Relaxed structures: Ta3Ru on amorphous Al2O3

The learned potential PET-MAD made the oxide and the electrode by melting and quenching. DFT then relaxed the atoms toward forces of 0.1 eV/Å.

A periodic stack of oxide and electrode (Al58O87Ru18Ta53), relaxed in r2SCAN:
216
Lattice="10.5 0 0 0 10.5 0 0 0 27.7052" pbc="T T T"
Al 9.251 4.068 0.031
O 0.877 7.039 0.101
Al 1.482 2.975 0.354
Al 4.64 1.178 0.546
O 3.252 2.332 0.532
O 8.813 2.341 0.573
O 6.324 6.51 0.579
O 8.694 8.241 0.734
Al 8.256 9.99 0.664
O 9.099 5.745 0.816
Al 4.907 5.633 1.24
O 0.979 1.304 1.254
O 0.267 3.942 1.301
O 3.265 6.203 1.545
O 2.955 9.525 1.524
Al 7.274 7.577 1.577
O 6.6 9.153 1.651
O 5.439 1.145 2.147
O 8.281 0.364 2.247
Al 10.187 5.361 2.196
Al 8.739 2.065 2.321
O 5.433 4.834 2.705
O 7.404 3.154 2.796
Al 0.862 1.012 2.945
Al 6.532 10.31 2.944
O 0.732 6.355 3.11
Al 2.439 6.396 3.093
Al 2.331 9.494 3.071
O 0.503 9.738 3.128
O 7.019 6.796 3.163
Al 7.26 4.908 3.34
Al 5.932 2.308 3.42
O 10.155 2.146 3.529
O 9.027 5.156 3.576
O 2.369 0.661 3.895
O 2.758 7.992 3.881
O 2.966 5.045 4.08
O 6.748 1.003 4.317
O 5.713 9.152 4.256
Al 4.746 4.757 4.416
O 4.692 2.943 4.489
Al 6.079 7.41 4.55
Al 10.415 9.277 4.721
O 6.609 4.601 4.957
Al 9.731 5.904 5.079
Al 10.297 2.825 5.235
O 9.729 7.726 5.205
O 0.458 4.509 5.336
O 4.831 6.373 5.26
O 9.057 10.238 5.347
O 8.634 2.688 5.715
Al 2.147 4.918 5.665
Al 2.559 8.125 5.655
O 1.432 9.463 5.68
Al 2.237 0.608 5.768
Al 7.697 1.114 5.871
O 7.177 7.518 5.883
Al 5.252 9.799 5.902
O 4.086 0.711 6.105
O 0.907 1.739 6.074
Al 8.304 8.83 6.112
Al 4.549 2.543 6.261
O 2.351 6.55 6.332
O 3.314 3.878 6.449
Al 7.433 3.945 6.404
O 4.08 8.555 6.413
O 6.344 2.326 6.532
O 8.749 5.439 6.553
O 6.883 10.074 6.613
Al 4.195 6.738 7.091
Al 7.449 6.803 7.536
O 8.555 8.368 7.815
O 5.693 7.166 8.045
Ta 1.102 1.518 8.288
Ta 3.684 0.95 8.437
Ta 3.357 3.959 8.639
Ta 6.309 2.311 8.668
Ta 8.805 4.764 8.685
Ta 7.643 10.133 8.853
Ta 5.816 5.136 8.967
Ta 9.034 2.044 9.057
Ru 0.997 3.932 9.307
Ta 10.01 8.235 9.411
Ta 2.19 6.622 9.797
Ta 4.908 7.926 9.961
Ru 5.368 10.449 9.966
Ta 2.202 9.512 10.082
Ru 9.932 5.988 10.527
Ta 10.203 0.224 10.824
Ta 2.341 1.949 10.877
Ru 4.858 2.733 10.874
Ta 7.232 6.403 10.927
Ta 7.373 3.782 11.053
Ta 7.365 1.095 11.339
Ta 10.122 3.26 11.255
Ta 4.325 5.366 11.396
Ta 8.043 8.936 11.509
Ta 0.27 8.048 12.055
Ta 3.087 7.791 12.264
Ta 4.48 0.029 12.48
Ta 1.557 5.061 12.471
Ru 1.885 10.062 12.763
Ta 5.837 7.723 13.107
Ta 3.685 3.124 13.216
Ta 8.883 5.825 13.213
Ta 0.979 2.015 13.368
Ta 6.26 4.828 13.42
Ta 8.548 2.53 13.5
Ru 5.993 2.24 13.66
Ru 6.788 10.229 13.674
Ta 9.388 10.354 13.696
Ta 3.785 5.878 14.18
Ru 8.69 8.096 14.431
Ta 1.129 7.107 14.527
Ru 10.306 4.285 14.6
Ta 3.608 8.869 14.921
Ru 2.868 1.275 14.973
Ru 0.852 9.693 15.297
Ta 1.972 3.861 15.652
Ta 5.07 3.734 15.82
Ta 7.888 3.837 15.775
Ta 6.372 6.495 15.799
Ru 7.631 1.234 15.936
Ta 10.274 1.631 15.93
Ru 6.371 8.994 15.886
Ta 5.06 0.755 16.113
Ta 9.42 6.398 16.295
Ru 3.185 6.18 16.668
Ta 8.855 9.404 16.85
Ta 1.307 8.034 17.196
Ta 2.587 0.15 17.321
Ru 10.069 4.101 17.502
Ta 4.492 8.357 17.52
Ta 3.415 2.866 17.785
Ru 7.405 5.13 17.947
Ru 0.254 10.47 18.132
Ta 8.535 1.765 18.248
Ta 1.587 5.287 18.358
Ta 4.89 5.431 18.358
Ta 6.373 10.432 18.386
Ru 9.63 7.505 18.508
Ta 0.851 2.342 18.552
Ta 5.965 2.65 18.628
Ta 7.059 7.691 18.671
O 1.821 6.181 20.203
Al 6.651 4.931 20.449
O 4.866 5.55 20.371
O 5.955 3.235 20.642
O 9.57 7.322 20.697
O 6.8 7.694 20.731
Al 3.349 5.979 21.077
Al 0.531 6.688 21.33
Al 7.058 0.17 21.394
Al 8.337 7.938 21.767
O 3.886 7.417 21.972
Al 5.51 8.107 21.951
O 8.214 9.601 22.102
O 5.374 9.87 22.148
O 0.004 5.165 22.174
O 7.228 5.151 22.152
Al 5.74 2.782 22.298
O 2.729 5.212 22.539
O 7.111 1.639 22.572
O 4.203 1.957 22.742
O 1.185 7.592 22.686
Al 8.86 5.111 22.852
Al 4.414 0.249 23.316
O 8.929 6.964 23.324
O 6.379 7.391 23.327
Al 1.254 4.786 23.382
Al 2.786 6.93 23.449
O 9.101 3.614 23.714
O 5.759 3.758 23.792
Al 5.936 5.59 23.8
Al 8.227 2.119 23.899
O 2.685 0.47 23.956
Al 2.862 2.255 23.965
O 1.344 3.131 23.973
Al 10.495 7.385 24.285
O 4.298 6.153 24.423
O 3.18 8.437 24.49
O 1.286 6.113 24.585
O 9.616 1.262 24.671
O 0.279 9.167 24.664
O 5.36 0.561 24.781
Al 7.504 7.668 24.867
Al 1.962 9.653 24.872
Al 5.519 2.36 25.144
O 7.805 9.482 25.073
Al 0.014 2.793 25.212
O 3.789 2.865 25.318
O 6.923 5.909 25.28
O 7.278 2.261 25.361
Al 9.399 10.112 25.356
Al 4.373 7.528 25.486
O 9.239 7.32 25.773
O 5.9 8.256 25.846
Al 6.186 10.014 26.04
O 10.015 4.084 26.219
O 1.015 2.009 26.541
O 1.987 9.921 26.638
Al 6.54 5.386 26.896
Al 3.833 3.49 26.982
O 3.461 7.481 26.997
O 5.471 2.333 27.09
O 9.727 10.251 27.141
Al 7.337 2.242 27.161
O 7.18 0.402 27.279
O 2.325 4.449 27.288
O 4.862 4.886 27.319
O 4.657 10.203 27.254
Al 0.789 0.49 27.409
O 7.477 4.05 27.355
Al 9.709 7.136 27.47
Al 2.332 6.192 27.633
Al 3.284 9.165 27.612

A periodic stack of oxide and electrode (Al58O87Ru18Ta53), relaxed in r2SCAN:
216
Lattice="10.5 0 0 0 10.5 0 0 0 27.5522" pbc="T T T"
O 7.296 2.156 0.165
O 2.613 1.365 0.279
O 2.368 9.456 0.309
O 6.984 7.212 0.405
Al 2.317 7.607 0.492
Al 8.448 0.88 0.649
O 4.241 7.632 0.713
Al 0.533 9.654 0.69
O 5.28 3.31 1.049
O 0.46 2.84 1.135
Al 7.102 3.821 1.071
Al 1.588 4.303 1.234
O 2.387 6.018 1.332
O 0.674 7.948 1.404
Al 2.772 0.275 1.69
O 0.074 5.046 2
O 1.064 0.094 2.199
O 8.819 0.428 2.234
O 6.757 5.235 2.225
Al 7.31 6.883 2.164
O 8.144 3.304 2.386
Al 9.877 3.443 2.381
Al 4.622 7.984 2.388
Al 4.312 3.069 2.518
Al 0.112 6.727 2.538
O 2.805 3.996 2.651
O 3.814 9.483 2.728
O 3.8 1.405 2.813
O 6.307 8.154 2.927
Al 2.796 5.728 3.016
O 8.885 7.007 2.981
Al 10.208 0.614 3.25
O 4.24 6.582 3.431
O 10.282 2.387 3.752
Al 7.19 4.191 3.831
O 1.421 6.506 3.79
Al 4.362 0.172 3.935
O 5.323 3.447 3.935
O 6.108 0.062 4.498
O 8.983 4.754 4.492
Al 6.495 8.823 4.608
O 10.101 10.1 4.61
O 6.805 5.849 4.757
Al 8.545 6.493 4.788
O 7.672 2.734 4.985
Al 5.112 6.299 5.027
Al 9.423 3.151 5.121
O 7.961 8.262 5.291
O 3.534 10.346 5.436
O 5.1 8.062 5.468
Al 6.774 1.381 5.604
Al 4.423 3.383 5.568
Al 1.151 6.341 5.553
O 10.082 7.142 5.562
Al 9.612 8.863 5.639
O 4.242 5.062 5.824
O 0.966 4.664 5.863
O 2.887 2.516 6.063
O 5.239 1.929 6.276
O 2.481 7.311 6.304
Al 3.643 8.793 6.363
O 10.27 2.283 6.456
Al 1.364 3.2 6.612
O 7.807 0.836 6.939
Al 3.681 1.022 6.874
O 10.08 9.582 7.174
Al 9.613 0.829 7.386
Ta 2.747 7.077 8.342
O 1.38 3.243 8.379
Ru 3.111 9.699 8.706
Ta 7.311 1.471 8.875
Ta 0.614 9.227 8.876
Ta 7.28 4.332 9.197
Ta 9.891 3.274 9.301
Ru 4.545 5.38 9.449
Ta 2.212 1.551 9.478
Ru 0.671 6.568 9.515
Ta 8.349 6.958 9.708
Ru 9.787 0.869 9.906
Ta 5.48 7.706 9.858
Ta 2.116 4.454 9.97
Ta 5.111 2.971 10.276
Ta 4.88 0.058 10.436
Ta 7.603 9.621 10.616
Ta 2.762 8.14 11.128
Ru 1.62 0.002 11.325
Ta 10.105 8.162 11.37
Ta 7.774 2.574 11.456
Ta 9.36 5.089 11.502
Ta 6.695 5.402 11.674
Ta 0.587 2.711 11.763
Ta 4.116 5.589 11.911
Ta 3.586 1.832 12.131
Ta 1.452 5.938 12.307
Ta 9.433 0.203 12.391
Ru 5.353 8.12 12.351
Ta 7.75 7.806 13
Ta 6.418 0.323 13.103
Ta 3.71 9.877 13.293
Ta 5.664 3.304 13.527
Ta 1.083 8.906 13.536
Ta 2.772 3.805 13.733
Ru 8.56 2.105 13.764
Ru 0.125 3.963 14.014
Ta 1.266 1.206 14.088
Ta 10.043 6.627 14.052
Ta 8.053 4.756 14.154
Ta 3.392 7.164 14.227
Ru 5.689 6.051 14.429
Ta 8.905 9.69 14.762
Ta 4.343 1.524 15.152
Ta 5.905 8.903 15.34
Ru 1.73 5.628 15.362
Ru 2.939 9.412 15.699
Ru 6.9 1.075 15.798
Ta 8.111 7.108 16.035
Ta 3.98 4.533 16.129
Ru 0.502 0.051 16.209
Ta 9.313 2.202 16.223
Ta 0.636 7.925 16.217
Ta 6.674 3.584 16.347
Ta 1.361 3.185 16.357
Ru 9.73 5.051 16.451
Ru 6.04 6.18 17.195
Ta 3.761 7.401 17.21
Ta 2.712 0.893 17.362
Ta 8.932 9.52 17.466
Ru 5.046 10.016 17.544
Ta 1.513 5.882 18.024
Ta 5.069 2.132 18.163
Ta 8.021 5.133 18.382
Ta 1.889 9.015 18.433
Ta 7.743 1.434 18.486
Ru 2.458 3.386 18.534
Ru 9.641 7.048 18.493
Ta 6.699 8.346 18.47
Ta 10.465 1.085 18.629
Ta 4.471 4.895 18.861
Ta 10.354 3.682 18.955
Al 3.488 0.303 20.11
O 4.991 1.725 20.322
O 7.408 8.541 20.438
O 2.223 9.465 20.411
O 7.677 0.793 20.521
O 10.281 0.695 20.814
O 4.889 4.344 20.793
Al 8.745 9.719 20.774
Al 9.055 2.105 20.935
O 10.343 3.433 21.01
Al 7.649 6.834 21.117
O 4.793 9.848 21.111
Al 6.044 0.612 21.198
O 2.597 1.566 21.172
Al 3.936 2.857 21.255
O 5.718 6.893 21.443
Al 0.872 9.912 21.393
O 10.154 8.645 21.476
Al 1.381 2.819 21.612
O 2.593 4.063 21.936
O 7.457 4.981 21.896
Al 5.73 5.24 21.997
Al 4.884 8.338 22.011
O 8.483 9.974 22.597
O 8.573 2.367 22.653
O 6.314 1.13 22.804
O 8.169 7.256 22.824
O 4.335 2.68 23.079
Al 8.418 4.089 23.075
O 3.44 8.269 23.063
O 1.262 10.156 23.117
Al 9.429 8.495 23.168
O 0.956 2.439 23.332
Al 3.488 4.169 23.437
O 5.821 8.665 23.502
Al 7.971 0.856 23.602
O 4.992 5.141 23.614
O 9.849 4.656 23.948
Al 1.953 8.7 23.874
O 0.442 7.813 24.101
Al 0.696 0.946 24.21
Al 5.337 1.672 24.214
Al 7.158 7.785 24.203
Al 0.748 3.771 24.461
Al 4.402 9.137 24.538
O 7.526 4.12 24.64
O 9.534 0.602 24.676
O 2.326 4.601 24.672
O 4.249 0.399 24.79
O 8.511 8.661 24.904
O 6.855 0.838 25.081
Al 5.88 4.757 25.185
O 6.756 6.508 25.438
O 2.784 9.089 25.362
O 1.644 1.149 25.645
O 5.284 3.043 25.616
Al 9.021 4.333 25.705
Al 0.289 7.326 25.821
O 10.422 3.236 25.96
O 5.469 8.704 25.991
Al 9.229 9.952 26.033
O 9.54 6.122 26.156
Al 2.83 5.236 26.3
O 4.581 5.68 26.301
Al 3.056 0.22 26.383
Al 6.287 10.254 26.361
O 1.858 6.749 26.47
O 10.44 8.814 26.674
Al 7.943 6.375 26.78
Al 5.369 7.206 26.956
Al 1.038 2.128 27.139
O 4.985 0.575 27.231
Al 5.547 2.236 27.208
O 2.199 3.912 27.2
O 7.82 4.655 27.172
O 7.824 10.032 27.178
O 10.112 0.637 27.401

A periodic stack of oxide and electrode (Al58O87Ru18Ta53), relaxed in r2SCAN:
216
Lattice="10.5 0 0 0 10.5 0 0 0 27.8909" pbc="T T T"
O 6.538 0.208 0.239
O 1.055 1.221 0.375
O 6.211 7.568 0.445
Al 7.115 9.048 0.575
O 8.731 2.134 0.671
Al 6.915 6.01 0.675
Al 9.845 7.265 0.76
Al 2.734 1.495 1.024
Al 3.816 6.181 1.217
O 5.359 5.153 1.321
Al 2.33 8.879 1.382
Al 10.29 1.862 1.487
O 8.49 6.373 1.691
O 0.855 7.793 1.677
Al 7.563 1.09 1.802
O 3.402 2.923 1.828
O 3.714 7.852 1.998
O 2.641 0.025 2.092
O 6.308 2.303 2.148
Al 5.093 3.52 2.179
O 7.579 9.708 2.172
O 2.546 5.375 2.28
O 9.311 1.171 2.837
O 0.857 2.648 2.802
Al 1.441 6.586 2.956
Al 2.463 3.64 3.293
Al 8.822 6.108 3.39
O 0.037 5.762 3.54
Al 2.696 0.45 3.823
O 4.462 4.194 3.792
Al 4.145 8.093 3.796
Al 7.469 9.053 3.798
Al 10.438 1.67 4.122
O 2.289 7.598 4.086
O 5.983 8.067 4.073
O 3.122 2.094 4.233
O 8.671 7.678 4.213
O 8.518 4.628 4.327
O 3.883 9.769 4.344
O 1.071 0.31 4.589
O 7.438 -0.001 4.718
O 1.705 4.371 4.903
Al 10.338 4.525 4.998
O 6.338 2.853 5.137
Al 4.5 2.674 5.21
Al 4.654 5.321 5.177
O 4.178 7.023 5.422
O 10.187 2.718 5.526
O 6.307 5.692 5.548
Al 7.349 4.246 5.609
Al 6.648 1.167 5.655
Al 9.366 7.355 5.931
Al 2.256 7.51 5.88
Al 6.11 7.528 5.873
O 0.438 8.186 5.894
O 4.818 1.097 5.976
Al 0.977 9.851 6.121
Al 4.197 9.971 6.135
O 4.02 4.077 6.268
O 9.877 5.676 6.332
O 2.63 9.222 6.493
O 7.761 7.706 6.601
Al 2.291 4.4 6.659
O 5.613 9.112 6.652
O 2.035 6.154 6.993
O 7.842 3.868 7.229
O 0.196 0.323 7.295
O 7.163 1.095 7.295
Al 0.126 2.167 7.488
O 1.785 2.967 7.546
Al 6.444 10.104 8.072
Ta 0.553 6.874 8.517
Ta 8.912 4.974 8.601
Ta 8.12 7.778 8.62
Ru 4.934 4.042 8.748
Ta 7.166 2.536 8.813
Ta 10.355 9.626 9.146
Ru 2.674 8.612 9.344
Ta 2.727 2.993 9.568
Ta 3.492 5.951 9.734
Ru 5.237 8.6 9.768
Ta 6.617 6.012 10.015
Ru 7.986 10.104 10.016
Ta 4.929 0.807 10.14
Ta 9.536 2.203 10.056
Ta 2.055 0.26 10.369
Ta 0.585 4.902 10.413
Ta 9.195 7.186 11.049
Ta 5.425 3.85 11.188
Ta 1.506 7.565 11.284
Ru 8.425 4.161 11.352
Ta 7.233 1.459 11.66
Ta 6.746 8.699 11.74
Ru 4.665 6.544 11.839
Ta 1.035 2.434 11.864
Ta 9.867 10.282 11.967
Ta 3.817 9.157 12.142
Ta 2.672 4.626 12.207
Ta 3.941 1.864 12.44
Ta 7.211 5.86 12.894
Ru 1.781 0.142 12.963
Ta 10.405 5.689 13.074
Ru 5.556 0.168 13.39
Ta 9.473 2.914 13.476
Ta 6.745 3.173 13.83
Ru 8.184 0.265 13.941
Ta 2.995 6.819 13.944
Ru 5.502 7.859 14.032
Ta 8.572 8.258 13.983
Ta 0.849 8.43 14.052
Ta 4.731 4.732 14.4
Ta 2.329 2.452 14.542
Ru 1.38 4.946 14.979
Ta 0.06 0.376 15.122
Ta 3.261 9.639 15.213
Ta 4.938 1.769 15.612
Ta 8.731 4.682 15.569
Ta 6.339 9.61 15.715
Ru 9.865 7.095 15.826
Ta 8.076 1.733 15.985
Ta 7.039 6.7 15.998
Ta 0.274 2.905 16.266
Ta 4.523 7.143 16.497
Ta 1.916 6.881 16.602
Ta 3.198 4.042 16.919
Ta 6.239 3.85 17.063
Ru 0.795 9.295 17.093
Ta 2.303 1.208 17.158
Ta 8.507 9.131 17.343
Ru 4.594 10.285 17.501
Ru 0.356 5.064 17.753
Ru 8.774 3.151 17.99
Ru 8.263 6.206 18.076
Ta 6.849 0.784 18.216
Ta 10.056 0.84 18.303
Ru 4.594 2.49 18.344
Ta 2.914 8.901 18.5
Ta 5.909 8.218 18.591
Ta 0.002 7.465 18.676
Ta 1.281 3.026 18.936
Ta 3.623 6.269 18.968
Ta 6.346 5.526 19.395
Al 8.423 9.816 20.113
O 10.039 0.173 20.358
Al 8.249 2.527 20.369
O 2.606 9.454 20.524
O 0.207 8.102 20.665
O 7.358 0.762 20.793
O 6.903 3.714 20.928
O 4.703 1.409 20.988
O 1.404 2.314 21.041
O 3.112 6.416 20.96
Al 0.911 9.763 20.987
Al 3.655 8.142 21.197
O 5.412 8.829 21.184
O 6.88 6.095 21.333
Al 5.37 3.051 21.398
O 3.687 3.642 21.433
Al 5.809 0.095 21.468
Al 3.065 1.955 21.5
O 8.221 8.643 21.658
O 9.146 3.366 21.808
Al 6.678 7.746 21.836
Al 9.654 7.647 21.966
Al 2.988 5.097 22.084
Al 0.353 3.179 22.179
Al 7.902 4.775 22.152
O 1.268 4.759 22.51
O 9.254 5.987 22.463
O 1.127 10.07 22.733
O 3.337 8.066 23.003
O 5.629 2.882 23.136
O 5.663 0.059 23.227
O 3.146 1.42 23.206
O 0.392 7.605 23.311
O 4.088 5.437 23.398
Al 0.237 5.861 23.447
O 6.197 7.624 23.563
O 0.534 2.414 23.768
O 7.156 4.889 23.802
Al 1.799 8.604 23.819
Al 1.624 0.859 23.959
Al 4.806 1.561 24.04
Al 4.443 7.046 24.175
Al 5.333 4.338 24.286
Al 7.017 6.437 24.703
Al 5.819 9.573 24.778
O 0.23 5.16 25.03
O 2.075 9.904 25.016
O 4.274 3.076 25.112
O 5.461 5.879 25.343
O 2.167 7.185 25.288
Al 0.539 3.258 25.41
O 4.541 8.41 25.413
O 5.154 0.578 25.518
O 8.567 6.854 25.496
O 7.321 9.246 25.548
O 1.621 1.682 25.766
Al 8.839 8.7 26.098
O 10.217 9.742 26.125
Al 3.07 2.713 26.277
O 9.504 3.51 26.279
Al 9.326 5.392 26.313
O 1.952 4.086 26.42
Al 1.653 5.87 26.465
Al 3.17 8.115 26.457
Al 1.218 10.474 26.579
O 6.544 2.67 26.783
Al 5.612 1.267 27.066
Al 8.069 3.179 27.289
O 7.886 5.007 27.439
O 0.07 6.203 27.386
O 3.822 1.666 27.518
O 3.036 6.594 27.546
O 2.357 9.297 27.547
O 8.753 8.419 27.881

A periodic stack of oxide and electrode (Al58O87Ru18Ta53), relaxed in r2SCAN:
216
Lattice="10.5 0 0 0 10.5 0 0 0 27.1534" pbc="T T T"
O 7.87 3.041 0.049
O 8.791 5.557 0.074
O 7.832 0.392 0.278
O 5.152 3.058 0.442
Al 4.896 4.953 0.466
Al 7.526 6.789 0.487
O 3.148 5.161 0.979
Al 2.043 7.404 1.145
O 3.698 8.457 1.123
O 0.602 6.081 1.238
O 4.346 0.646 1.303
Al 6.654 3.124 1.324
Al 2.781 10.091 1.302
Al 0.593 1.963 1.406
O 6.873 8.247 1.464
O 1.308 9.023 1.547
Al 8.237 0.765 1.945
O 1.423 3.373 1.898
O 6.116 4.661 2.015
Al 5.207 8.254 2.033
O 1.872 0.944 2.172
O 8.063 6.362 2.344
O 6.77 1.702 2.43
O 8.919 9.759 2.391
O 9.687 1.705 2.491
Al 1.985 5.025 2.479
Al 9.888 6.074 2.576
O 2.458 6.793 2.816
Al 8.142 8.2 2.834
Al 0.108 9.247 2.776
Al 5.208 0.856 2.902
O 9.903 7.717 3.111
O 5.423 9.633 3.135
O 5.096 6.936 3.226
Al 2.437 2.366 3.318
O 3.096 4.029 3.521
Al 6.407 5.696 3.518
O 0.448 5.155 3.625
O 4 1.605 3.948
Al 10.256 1.239 4.158
Al 3.447 7.303 4.272
O 0.339 10.046 4.314
O 7.607 8.516 4.508
O 1.196 2.134 4.649
Al 6.051 9.324 4.811
O 5.513 4.769 4.904
O 7.682 5.945 4.87
O 2.39 8.585 4.928
O 8.747 1.08 5.04
O 6.051 0.605 5.117
Al 3.778 4.469 5.07
Al 0.889 5.638 5.275
O 2.743 5.91 5.318
O 4.749 8.34 5.433
O 10.408 7.079 5.588
Al 0.719 8.729 5.644
Al 4.469 1.624 5.782
Al 8.511 7.385 5.769
Al 7.256 1.798 5.883
O 8.061 3.46 6.007
O 3.26 3.075 6.058
Al 6.899 4.897 6.146
O 0.472 4.247 6.279
Al 1.463 2.72 6.438
Al 3.447 9.068 6.456
O 9.658 9.219 6.522
Al 9.318 0.407 6.601
O 5.788 2.524 6.642
O 3.623 0.368 6.714
O 10.335 1.862 7.009
Al 9.474 3.631 7.19
O 1.674 8.877 7.194
O 7.808 0.942 7.432
Ru 6.887 7.708 7.795
Ru 3.337 3.731 8.419
Ta 2.164 7.545 8.543
Ta 6.447 3.19 8.587
Ta 9.094 8.775 8.617
Ta 8.253 5.861 8.722
Ta 5.274 5.792 8.752
Ta 3.785 0.307 8.855
Ru 0.538 5.399 9.012
Ru 4.52 8.384 9.024
Ta 6.658 0.027 9.112
Ta 9.344 1.287 9.133
Ta 1.54 2.686 9.797
Ta 0.866 10.206 9.936
Ta 8.966 3.637 9.993
Ta 4.473 2.682 10.388
Ta 2.89 5.347 10.411
Ta 6.966 7.818 10.386
Ta 0.181 7.469 10.599
Ta 6.641 4.83 11.026
Ta 2.879 8.635 11.059
Ta 7.243 1.821 11.42
Ru 4.8 6.957 11.427
Ta 8.776 9.81 11.358
Ta 5.294 10.059 11.499
Ru 2.573 0.955 11.555
Ta 0.283 4.799 11.553
Ta 10.444 1.94 11.878
Ta 2.573 3.466 12.687
Ru 4.92 1.855 12.843
Ta 2.062 6.63 12.914
Ru 9.722 6.63 12.911
Ta 0.795 9.587 12.852
Ru 4.759 4.798 13.059
Ta 7.15 6.735 13.108
Ta 8.3 3.868 13.271
Ru 6.648 9.957 13.61
Ta 8.982 0.877 13.71
Ta 3.396 0.024 13.89
Ta 4.716 7.834 13.966
Ru 0.553 4.449 14.145
Ta 8.999 8.579 14.235
Ru 1.358 1.692 14.334
Ru 6.854 2.205 14.559
Ta 3.291 5.58 15.167
Ta 4.372 2.801 15.279
Ta 6.091 5.329 15.262
Ta 0.715 6.946 15.462
Ru 2.683 8.498 15.532
Ta 8.883 5.564 15.62
Ru 6.924 7.92 15.573
Ta 0.312 10.071 15.62
Ru 5.05 9.884 15.919
Ta 9.779 2.435 16.009
Ta 7.82 0.181 16.072
Ta 2.441 1.003 16.54
Ta 1.581 4.059 16.523
Ta 7.166 3.381 16.84
Ru 4.787 7.342 16.825
Ta 9.15 8.239 17.108
Ta 5.247 1.284 17.501
Ta 4.577 4.413 17.544
Ta 2.523 6.622 17.791
Ru 1.123 8.78 17.914
Ta 10.157 5.814 17.99
Ta 7.266 6.074 18.051
Ta 6.607 9.107 18.105
Ta 10.082 0.405 18.165
Ta 3.529 9.486 18.445
Ta 7.661 1.311 18.625
O 8.735 5.372 19.412
Ta 5.03 7.19 19.357
Al 9.449 8.281 19.805
O 0.186 0.83 20.119
O 3.082 10.468 20.288
Al 1.3 9.977 20.407
O 7.918 1.71 20.636
O 8.133 8.061 20.87
O 0.393 8.505 20.923
Al 3.638 1.477 21.067
Al 9.63 1.791 21.111
O 5.032 2.647 21.106
Al 9.158 4.863 21.062
O 10.26 3.422 21.165
O 0.582 5.792 21.259
O 5.429 7.448 21.366
Al 6.735 2.647 21.538
O 2.594 2.877 21.484
O 7.563 4.145 21.675
Al 1.405 4.231 21.717
Al 1.353 7.304 21.77
O 3.029 5.328 22.036
O 3.003 7.957 22.041
Al 4.083 3.892 22.071
Al 6.955 8.181 22.104
O 1.534 10.338 22.313
Al 4.27 6.625 22.532
O 4.099 0.592 22.647
O 5.407 5.083 22.627
O 8.915 5.812 22.556
O 9.466 0.94 22.718
Al 3.107 9.612 22.683
O 6.873 9.736 22.802
Al 7.218 5.381 23.018
O 6.656 1.871 23.175
Al 7.813 0.516 23.362
O 0.831 4.383 23.418
Al 0.466 0.467 23.536
Al 10.343 5.888 23.505
O 6.985 7.123 23.566
O 0.856 7.349 23.553
Al 4.993 1.629 23.795
O 4.3 3.225 23.76
O 4.625 6.617 24.378
O 3.075 9.075 24.402
O 1.096 1.841 24.497
Al 4.991 4.776 24.506
Al 0.367 3.458 24.806
O 6.879 4.718 24.751
Al 1.448 8.339 24.938
O 0.625 9.936 24.984
O 8.119 0.344 25.093
O 9.687 5.562 25.074
O 9.204 2.979 25.167
Al 6.171 7.299 25.209
O 4.739 0.969 25.446
Al 4.105 9.773 25.635
O 5.671 9.019 25.767
Al 8.317 4.43 25.851
Al 1.399 0.897 25.998
O 4.072 4.567 25.983
O 0.997 4.356 26.238
O 7.81 7.9 26.185
Al 7.377 9.613 26.228
Al 8.699 1.631 26.307
O 1.341 7.32 26.399
Al 0.069 5.9 26.641
O 2.573 2.28 26.738
O 2.695 10.292 26.652
Al 2.597 4.064 26.809
O 5.961 6.241 26.917
O 10.466 1.369 27.015
Al 4.217 1.708 27.024
